Relaxed surfaces of YPt2GaSi (P4/nmm)

Miller indices refer to the conventional cell with roughly a = 4.2 Å, c = 10.3 Å. A slab's termination, or an adsorbate's site, needn't be the most stable one. Unless it was free, the lattice is the bulk crystal's, which may come from another functional.

A (112) slab (8 Ga, 16 Pt, 8 Si and 8 Y atoms), relaxed in r2SCAN:
40
Lattice="5.8768 0 0 0 11.8089 0 0 0 24.1802" pbc="T T F"
Si 0 10.773 7.816
Ga 1.586 3.013 8.006
Ga 4.291 3.013 8.006
Pt 0 4.971 8.003
Y 2.938 6.125 8.447
Y 2.938 11.789 8.389
Pt 0 1.124 8.531
Pt 1.429 9.048 8.499
Pt 4.448 9.048 8.499
Si 0 7.121 8.865
Pt 2.938 3.594 10.171
Si 2.938 9.379 10.321
Ga 1.44 1.55 10.627
Ga 4.437 1.55 10.627
Y 0 4.483 10.757
Pt 1.481 7.456 10.881
Pt 4.396 7.456 10.881
Y 0 10.471 10.976
Si 2.938 5.551 11.416
Pt 2.938 11.429 11.473
Pt 0 1.953 12.707
Si 0 7.83 12.764
Y 2.938 2.91 13.204
Pt 1.457 5.926 13.3
Pt 4.42 5.926 13.3
Y 2.938 8.899 13.423
Ga 1.498 0.023 13.553
Ga 4.379 0.023 13.553
Si 0 4.003 13.86
Pt 0 9.787 14.01
Si 2.938 6.261 15.315
Pt 2.938 0.449 15.649
Pt 1.51 4.334 15.682
Pt 4.367 4.334 15.682
Y 0 7.256 15.733
Y 0 1.593 15.792
Pt 2.938 8.41 16.177
Ga 1.353 10.368 16.174
Ga 4.524 10.368 16.174
Si 2.938 2.608 16.364

A (112) slab with H added as an adsorbate (16 Ga, 1 H, 32 Pt, 16 Si and 16 Y atoms), relaxed in r2SCAN with the first 40 atoms held:
81
Lattice="11.7536 0 0 0 11.8089 0 0 0 24.1802" pbc="T T F"
Si 0 10.773 6.566
Si 5.877 10.773 6.566
Ga 1.586 3.013 6.756
Ga 4.291 3.013 6.756
Ga 7.462 3.013 6.756
Ga 10.168 3.013 6.756
Pt 0 4.971 6.753
Pt 5.877 4.971 6.753
Y 2.938 11.789 7.139
Y 8.815 11.789 7.139
Y 2.938 6.125 7.197
Y 8.815 6.125 7.197
Pt 1.429 9.048 7.249
Pt 4.448 9.048 7.249
Pt 7.305 9.048 7.249
Pt 10.325 9.048 7.249
Pt 0 1.124 7.281
Pt 5.877 1.124 7.281
Si 0 7.121 7.615
Si 5.877 7.121 7.615
Pt 2.938 3.594 8.921
Pt 8.815 3.594 8.921
Si 2.938 9.379 9.071
Si 8.815 9.379 9.071
Ga 1.44 1.55 9.377
Ga 4.437 1.55 9.377
Ga 7.317 1.55 9.377
Ga 10.313 1.55 9.377
Y 0 4.483 9.507
Y 5.877 4.483 9.507
Pt 1.481 7.456 9.631
Pt 4.396 7.456 9.631
Pt 7.358 7.456 9.631
Pt 10.272 7.456 9.631
Y 0 10.471 9.726
Y 5.877 10.471 9.726
Si 2.938 5.551 10.166
Si 8.815 5.551 10.166
Pt 2.938 11.429 10.223
Pt 8.815 11.429 10.223
Pt -0.001 1.955 11.463
Pt 5.879 1.962 11.463
Si 5.895 7.856 11.52
Si 11.735 7.853 11.52
Y 8.817 2.903 11.949
Y 2.937 2.909 12.038
Pt 1.392 5.921 12.013
Pt 4.485 5.923 12.014
Pt 7.372 5.939 12.068
Pt 10.259 5.938 12.068
Y 2.94 8.887 12.119
Y 8.814 8.915 12.201
Ga 1.494 0.028 12.286
Ga 4.386 0.037 12.284
Ga 7.363 0.001 12.298
Ga 10.265 11.804 12.299
Si 5.902 4.016 12.61
Si 11.728 4.01 12.609
Pt 0.065 9.779 12.817
Pt 5.81 9.784 12.814
Si 2.937 6.225 13.945
Si 8.815 6.265 14.113
Pt 8.814 0.382 14.4
Pt 2.939 0.63 14.351
Pt 1.525 4.321 14.424
Pt 4.352 4.323 14.426
Pt 7.395 4.31 14.438
Pt 10.235 4.311 14.436
Y 5.885 1.588 14.538
Y 11.747 1.585 14.534
Y 0.017 7.23 14.487
Y 5.858 7.229 14.486
Pt 2.934 8.368 14.86
Ga 7.186 10.336 14.929
Ga 10.445 10.339 14.931
Ga 4.396 10.449 14.912
Ga 1.479 10.453 14.914
Pt 8.817 8.416 14.966
Si 8.816 2.558 15.096
Si 2.938 2.699 15.468
H 2.935 2.639 16.969

A (112) slab with H added as an adsorbate (16 Ga, 1 H, 32 Pt, 16 Si and 16 Y atoms), relaxed in r2SCAN with the first 40 atoms held:
81
Lattice="11.7536 0 0 0 11.8089 0 0 0 24.1802" pbc="T T F"
Si 0 10.773 6.566
Si 5.877 10.773 6.566
Ga 1.586 3.013 6.756
Ga 4.291 3.013 6.756
Ga 7.462 3.013 6.756
Ga 10.168 3.013 6.756
Pt 0 4.971 6.753
Pt 5.877 4.971 6.753
Y 2.938 11.789 7.139
Y 8.815 11.789 7.139
Y 2.938 6.125 7.197
Y 8.815 6.125 7.197
Pt 1.429 9.048 7.249
Pt 4.448 9.048 7.249
Pt 7.305 9.048 7.249
Pt 10.325 9.048 7.249
Pt 0 1.124 7.281
Pt 5.877 1.124 7.281
Si 0 7.121 7.615
Si 5.877 7.121 7.615
Pt 2.938 3.594 8.921
Pt 8.815 3.594 8.921
Si 2.938 9.379 9.071
Si 8.815 9.379 9.071
Ga 1.44 1.55 9.377
Ga 4.437 1.55 9.377
Ga 7.317 1.55 9.377
Ga 10.313 1.55 9.377
Y 0 4.483 9.507
Y 5.877 4.483 9.507
Pt 1.481 7.456 9.631
Pt 4.396 7.456 9.631
Pt 7.358 7.456 9.631
Pt 10.272 7.456 9.631
Y 0 10.471 9.726
Y 5.877 10.471 9.726
Si 2.938 5.551 10.166
Si 8.815 5.551 10.166
Pt 2.938 11.429 10.223
Pt 8.815 11.429 10.223
Pt 0 1.947 11.453
Pt 5.877 1.955 11.456
Si 0 7.823 11.517
Si 5.877 7.831 11.517
Y 2.929 2.922 11.962
Y 8.824 2.922 11.962
Pt 1.451 5.907 12.058
Pt 4.418 5.932 12.05
Pt 7.336 5.932 12.05
Pt 10.303 5.907 12.058
Y 2.936 8.902 12.161
Y 8.818 8.902 12.161
Ga 1.501 0.029 12.306
Ga 4.388 0.021 12.304
Ga 7.366 0.021 12.304
Ga 10.253 0.029 12.306
Si 0 3.982 12.618
Si 5.877 4.004 12.622
Pt 0 9.801 12.729
Pt 5.877 9.779 12.776
Si 2.922 6.283 14.08
Si 8.831 6.283 14.08
Pt 2.947 0.44 14.394
Pt 8.807 0.44 14.394
Pt 4.339 4.348 14.416
Pt 7.414 4.348 14.416
Y 0 1.575 14.548
Y 5.877 1.607 14.543
Pt 1.483 4.368 14.521
Pt 10.27 4.368 14.521
Y 0 7.329 14.5
Y 5.877 7.253 14.487
Pt 2.948 8.45 14.9
Pt 8.806 8.45 14.9
Ga 1.33 10.386 14.937
Ga 10.423 10.386 14.937
Ga 4.549 10.394 14.96
Ga 7.205 10.394 14.96
Si 2.924 2.607 15.079
Si 8.83 2.607 15.079
H 0 5.019 15.379

A (112) slab with H added as an adsorbate (16 Ga, 1 H, 32 Pt, 16 Si and 16 Y atoms), relaxed in r2SCAN with the first 40 atoms held:
81
Lattice="11.7536 0 0 0 11.8089 0 0 0 24.1802" pbc="T T F"
Si 0 10.773 6.566
Si 5.877 10.773 6.566
Ga 1.586 3.013 6.756
Ga 4.291 3.013 6.756
Ga 7.462 3.013 6.756
Ga 10.168 3.013 6.756
Pt 0 4.971 6.753
Pt 5.877 4.971 6.753
Y 2.938 11.789 7.139
Y 8.815 11.789 7.139
Y 2.938 6.125 7.197
Y 8.815 6.125 7.197
Pt 1.429 9.048 7.249
Pt 4.448 9.048 7.249
Pt 7.305 9.048 7.249
Pt 10.325 9.048 7.249
Pt 0 1.124 7.281
Pt 5.877 1.124 7.281
Si 0 7.121 7.615
Si 5.877 7.121 7.615
Pt 2.938 3.594 8.921
Pt 8.815 3.594 8.921
Si 2.938 9.379 9.071
Si 8.815 9.379 9.071
Ga 1.44 1.55 9.377
Ga 4.437 1.55 9.377
Ga 7.317 1.55 9.377
Ga 10.313 1.55 9.377
Y 0 4.483 9.507
Y 5.877 4.483 9.507
Pt 1.481 7.456 9.631
Pt 4.396 7.456 9.631
Pt 7.358 7.456 9.631
Pt 10.272 7.456 9.631
Y 0 10.471 9.726
Y 5.877 10.471 9.726
Si 2.938 5.551 10.166
Si 8.815 5.551 10.166
Pt 2.938 11.429 10.223
Pt 8.815 11.429 10.223
Pt 0.001 1.945 11.461
Pt 5.876 1.944 11.461
Si 5.882 7.844 11.523
Si 11.751 7.849 11.533
Y 2.936 2.913 11.947
Y 8.814 2.923 11.945
Pt 1.459 5.928 12.042
Pt 4.425 5.933 12.049
Pt 7.324 5.924 12.032
Pt 10.299 5.948 12.066
Y 2.924 8.902 12.172
Y 8.81 8.892 12.181
Ga 1.5 0.01 12.314
Ga 4.358 0.036 12.305
Ga 7.387 0.023 12.296
Ga 10.25 0.017 12.289
Si 0.011 4.007 12.605
Si 5.878 3.998 12.6
Pt 5.854 9.823 12.716
Pt 11.723 9.784 12.813
Si 8.788 6.256 14.03
Si 2.977 6.255 14.068
Pt 2.954 0.41 14.425
Pt 8.803 0.433 14.394
Pt 1.541 4.323 14.412
Pt 4.389 4.32 14.432
Pt 7.37 4.339 14.438
Pt 10.228 4.319 14.402
Y 0.008 1.6 14.535
Y 5.896 1.588 14.543
Y 0.049 7.198 14.54
Y 5.947 7.299 14.482
Ga 7.349 10.195 14.814
Pt 2.942 8.402 14.93
Ga 4.565 10.329 14.904
Ga 1.35 10.351 14.929
Ga 10.379 10.386 14.941
Si 2.957 2.586 15.096
Si 8.802 2.603 15.105
Pt 8.986 8.291 15.165
H 10.288 7.893 16.139

A (112) slab with CO added as an adsorbate (1 C, 16 Ga, 1 O, 32 Pt, 16 Si and 16 Y atoms), relaxed in r2SCAN with the first 40 atoms held:
82
Lattice="11.7536 0 0 0 11.8089 0 0 0 24.1802" pbc="T T F"
Si 0 10.773 6.566
Si 5.877 10.773 6.566
Ga 1.586 3.013 6.756
Ga 4.291 3.013 6.756
Ga 7.462 3.013 6.756
Ga 10.168 3.013 6.756
Pt 0 4.971 6.753
Pt 5.877 4.971 6.753
Y 2.938 11.789 7.139
Y 8.815 11.789 7.139
Y 2.938 6.125 7.197
Y 8.815 6.125 7.197
Pt 1.429 9.048 7.249
Pt 4.448 9.048 7.249
Pt 7.305 9.048 7.249
Pt 10.325 9.048 7.249
Pt 0 1.124 7.281
Pt 5.877 1.124 7.281
Si 0 7.121 7.615
Si 5.877 7.121 7.615
Pt 2.938 3.594 8.921
Pt 8.815 3.594 8.921
Si 2.938 9.379 9.071
Si 8.815 9.379 9.071
Ga 1.44 1.55 9.377
Ga 4.437 1.55 9.377
Ga 7.317 1.55 9.377
Ga 10.313 1.55 9.377
Y 0 4.483 9.507
Y 5.877 4.483 9.507
Pt 1.481 7.456 9.631
Pt 4.396 7.456 9.631
Pt 7.358 7.456 9.631
Pt 10.272 7.456 9.631
Y 0 10.471 9.726
Y 5.877 10.471 9.726
Si 2.938 5.551 10.166
Si 8.815 5.551 10.166
Pt 2.938 11.429 10.223
Pt 8.815 11.429 10.223
Pt 5.878 1.941 11.46
Pt 11.752 1.941 11.459
Si 0.003 7.851 11.536
Si 5.873 7.853 11.537
Y 2.938 2.921 11.945
Y 8.815 2.901 11.952
Pt 1.427 5.929 12.036
Pt 4.449 5.93 12.036
Pt 7.352 5.935 12.054
Pt 10.278 5.935 12.054
Y 2.938 8.862 12.196
Y 8.815 8.897 12.186
Ga 1.512 0.011 12.294
Ga 4.366 0.011 12.294
Ga 7.389 0.023 12.308
Ga 10.24 0.023 12.308
Si 5.885 4.002 12.595
Si 11.745 4 12.596
Pt 5.882 9.813 12.768
Pt 11.748 9.813 12.764
Si 2.938 6.276 14.002
Si 8.814 6.247 14.074
Pt 2.94 0.399 14.391
Pt 8.815 0.429 14.424
Pt 1.517 4.322 14.406
Pt 4.361 4.323 14.408
Pt 7.382 4.32 14.425
Pt 10.246 4.321 14.424
Y 0.015 1.586 14.531
Y 5.862 1.588 14.533
Y 0.041 7.251 14.512
Y 5.835 7.25 14.513
Ga 1.48 10.189 14.859
Ga 4.394 10.184 14.861
Ga 7.239 10.33 14.896
Ga 10.393 10.331 14.896
Pt 8.817 8.378 14.959
Si 2.939 2.577 15.089
Si 8.815 2.599 15.11
Pt 2.934 8.165 15.38
C 2.915 7.96 17.274
O 2.898 7.812 18.413

A (112) slab with CO added as an adsorbate (1 C, 16 Ga, 1 O, 32 Pt, 16 Si and 16 Y atoms), relaxed in r2SCAN with the first 40 atoms held:
82
Lattice="11.7536 0 0 0 11.8089 0 0 0 24.1802" pbc="T T F"
Si 0 10.773 6.566
Si 5.877 10.773 6.566
Ga 1.586 3.013 6.756
Ga 4.291 3.013 6.756
Ga 7.462 3.013 6.756
Ga 10.168 3.013 6.756
Pt 0 4.971 6.753
Pt 5.877 4.971 6.753
Y 2.938 11.789 7.139
Y 8.815 11.789 7.139
Y 2.938 6.125 7.197
Y 8.815 6.125 7.197
Pt 1.429 9.048 7.249
Pt 4.448 9.048 7.249
Pt 7.305 9.048 7.249
Pt 10.325 9.048 7.249
Pt 0 1.124 7.281
Pt 5.877 1.124 7.281
Si 0 7.121 7.615
Si 5.877 7.121 7.615
Pt 2.938 3.594 8.921
Pt 8.815 3.594 8.921
Si 2.938 9.379 9.071
Si 8.815 9.379 9.071
Ga 1.44 1.55 9.377
Ga 4.437 1.55 9.377
Ga 7.317 1.55 9.377
Ga 10.313 1.55 9.377
Y 0 4.483 9.507
Y 5.877 4.483 9.507
Pt 1.481 7.456 9.631
Pt 4.396 7.456 9.631
Pt 7.358 7.456 9.631
Pt 10.272 7.456 9.631
Y 0 10.471 9.726
Y 5.877 10.471 9.726
Si 2.938 5.551 10.166
Si 8.815 5.551 10.166
Pt 2.938 11.429 10.223
Pt 8.815 11.429 10.223
Pt 5.877 1.94 11.457
Pt 11.75 1.941 11.458
Si 5.876 7.841 11.549
Si 0.003 7.854 11.534
Y 2.931 2.919 11.943
Y 8.815 2.901 11.948
Pt 1.425 5.928 12.029
Pt 4.445 5.938 12.047
Pt 7.354 5.928 12.049
Pt 10.286 5.934 12.054
Y 2.929 8.879 12.207
Y 8.811 8.899 12.178
Ga 1.497 0.007 12.289
Ga 4.361 0.018 12.291
Ga 7.388 0.027 12.306
Ga 10.237 0.029 12.306
Si 5.887 4 12.594
Si 11.746 3.998 12.594
Pt 5.885 9.808 12.756
Pt 11.732 9.813 12.764
Si 2.922 6.267 13.993
Si 8.838 6.249 14.069
Pt 2.904 0.422 14.383
Pt 8.808 0.429 14.422
Pt 1.498 4.338 14.417
Pt 4.344 4.311 14.384
Pt 7.4 4.322 14.412
Pt 10.258 4.317 14.431
Y 0.009 1.583 14.541
Y 5.859 1.592 14.529
Y 0.051 7.276 14.513
Y 5.908 7.181 14.622
Ga 4.432 10.292 14.812
Pt 8.825 8.393 14.941
Ga 1.456 10.193 14.898
Ga 7.226 10.339 14.893
Ga 10.402 10.352 14.909
Si 2.918 2.593 15.094
Si 8.818 2.596 15.108
Pt 3.012 8.228 15.273
C 4.174 7.681 16.687
O 5.245 7.254 16.983

A (112) slab (16 Ga, 32 Pt, 16 Si and 16 Y atoms), relaxed in r2SCAN with the first 40 atoms held:
80
Lattice="11.7536 0 0 0 11.8089 0 0 0 24.1802" pbc="T T F"
Si 0 10.773 6.566
Si 5.877 10.773 6.566
Ga 1.586 3.013 6.756
Ga 4.291 3.013 6.756
Ga 7.462 3.013 6.756
Ga 10.168 3.013 6.756
Pt 0 4.971 6.753
Pt 5.877 4.971 6.753
Y 2.938 11.789 7.139
Y 8.815 11.789 7.139
Y 2.938 6.125 7.197
Y 8.815 6.125 7.197
Pt 1.429 9.048 7.249
Pt 4.448 9.048 7.249
Pt 7.305 9.048 7.249
Pt 10.325 9.048 7.249
Pt 0 1.124 7.281
Pt 5.877 1.124 7.281
Si 0 7.121 7.615
Si 5.877 7.121 7.615
Pt 2.938 3.594 8.921
Pt 8.815 3.594 8.921
Si 2.938 9.379 9.071
Si 8.815 9.379 9.071
Ga 1.44 1.55 9.377
Ga 4.437 1.55 9.377
Ga 7.317 1.55 9.377
Ga 10.313 1.55 9.377
Y 0 4.483 9.507
Y 5.877 4.483 9.507
Pt 1.481 7.456 9.631
Pt 4.396 7.456 9.631
Pt 7.358 7.456 9.631
Pt 10.272 7.456 9.631
Y 0 10.471 9.726
Y 5.877 10.471 9.726
Si 2.938 5.551 10.166
Si 8.815 5.551 10.166
Pt 2.938 11.429 10.223
Pt 8.815 11.429 10.223
Pt 0 1.946 11.461
Pt 5.877 1.946 11.461
Si 0.001 7.833 11.519
Si 5.876 7.833 11.519
Y 2.938 2.92 11.95
Y 8.815 2.917 11.951
Pt 7.329 5.926 12.047
Pt 10.301 5.926 12.047
Pt 1.457 5.926 12.05
Pt 4.42 5.926 12.05
Y 2.938 8.897 12.182
Y 8.815 8.897 12.172
Ga 1.501 0.022 12.31
Ga 4.376 0.022 12.31
Ga 7.38 0.025 12.311
Ga 10.25 0.025 12.311
Si 0.002 3.998 12.612
Si 5.875 3.999 12.613
Pt 5.882 9.796 12.751
Pt 11.748 9.796 12.751
Si 2.938 6.263 14.074
Si 8.815 6.262 14.066
Pt 2.939 0.427 14.405
Pt 8.815 0.439 14.407
Pt 1.514 4.33 14.429
Pt 4.362 4.33 14.429
Pt 7.39 4.333 14.428
Pt 10.242 4.333 14.428
Y 0 7.248 14.49
Y 5.877 7.247 14.489
Y 0 1.598 14.551
Y 5.876 1.598 14.551
Pt 2.938 8.411 14.935
Pt 8.815 8.411 14.926
Ga 1.342 10.356 14.929
Ga 4.536 10.356 14.929
Ga 7.225 10.363 14.929
Ga 10.405 10.363 14.929
Si 2.938 2.594 15.104
Si 8.816 2.603 15.108
